Computed properties of Sc3NiAl5 (P-62m)

Sc3NiAl5 was derived from La3NiAl5 (P-62m; itself a constructed crystal) by replacing La by Sc.

We optimised the atoms and lattice with plane-wave r2SCAN in our DFT code, keeping the symmetry. For comparison we relaxed it with the hybrid HSE06 (our DFT code) and PBEsol (our DFT code).

Computing times, on virtual CPUs of a shared AMD EPYC server
Method | k-points | One run
r2SCAN (our DFT code) | 5×5×7 | 25 s on 1 CPU
PBEsol (our DFT code) | 5×5×7 | 18 s on 1 CPU
SCAN (VASP) | 5×5×7 | not given
r2SCAN-L (VASP) | 5×5×7 | not given
HSE06 (our DFT code) | 5×5×7 | 57 s on 4 CPUs
PBEsol+DMFT (w2dynamics) | 8×6×6 | not given
One run is the wall time to compute the 9-atom cell from scratch, at fixed geometry with those k-points, plus any analysis of its bands, orbitals and charges, which differs between methods. DMFT's k-points and times are for primitive cells, which can have fewer atoms, and one run covers its bands and all the iterations of its loop.

The properties listed below are for a state with no moment on Ni. The resistivity is only the part that phonons cause in a perfect, ordered crystal, by the Boltzmann equation with harmonic phonons and no thermal expansion. In tests, half of 74 compounds measured 1.1 to 2 times r2SCAN's value, or 1.2 to 2.1 times PBEsol's, in part from their defects. A quarter measured more, carbides often several times as much, and a few about a third less than was computed. The mean over directions is the inverse of the mean conductivity, and is near a polycrystal's value. HSE06 tends to make a metal's bands too wide and its moments too large, so a GGA is often nearer to measurement.

Property | r2SCAN | HSE06 | PBEsol
Formation energy (eV/atom) | −0.605 | −0.629 | −0.565
Volume per atom (Å³) | 17.56 | 17.58 | 17.29
Resistivity from phonons at 300 K (mean over directions), in μΩ cm | 19.4 | n/a | 20.8
Bulk modulus (GPa) | n/a | 98 | 97

It has no band gap in r2SCAN. It has none in HSE06 either. Dynamical mean-field theory (PBEsol+DMFT in w2dynamics; U = 8.5 eV and J = 0.93 eV on Ni d) describes the paramagnet at 600 K. Such results depend on U and J. The paramagnet is a Fermi liquid. It has a mass enhancement of 1.0 and no large unscreened d moment.

At 0 K, r2SCAN finds no imaginary vibration in a supercell of 108 atoms.

{"space_group": "P-62m (No. 189)", "abc_angstrom": [6.691, 6.691, 4.076], "angles": [90, 90, 120], "sites": [["Al", "2d", 0.3333, 0.6667, 0.5], ["Al", "3g", 0, 0.232, 0.5], ["Ni", "1a", 0, 0, 0], ["Sc", "3f", 0, 0.5936, 0]]}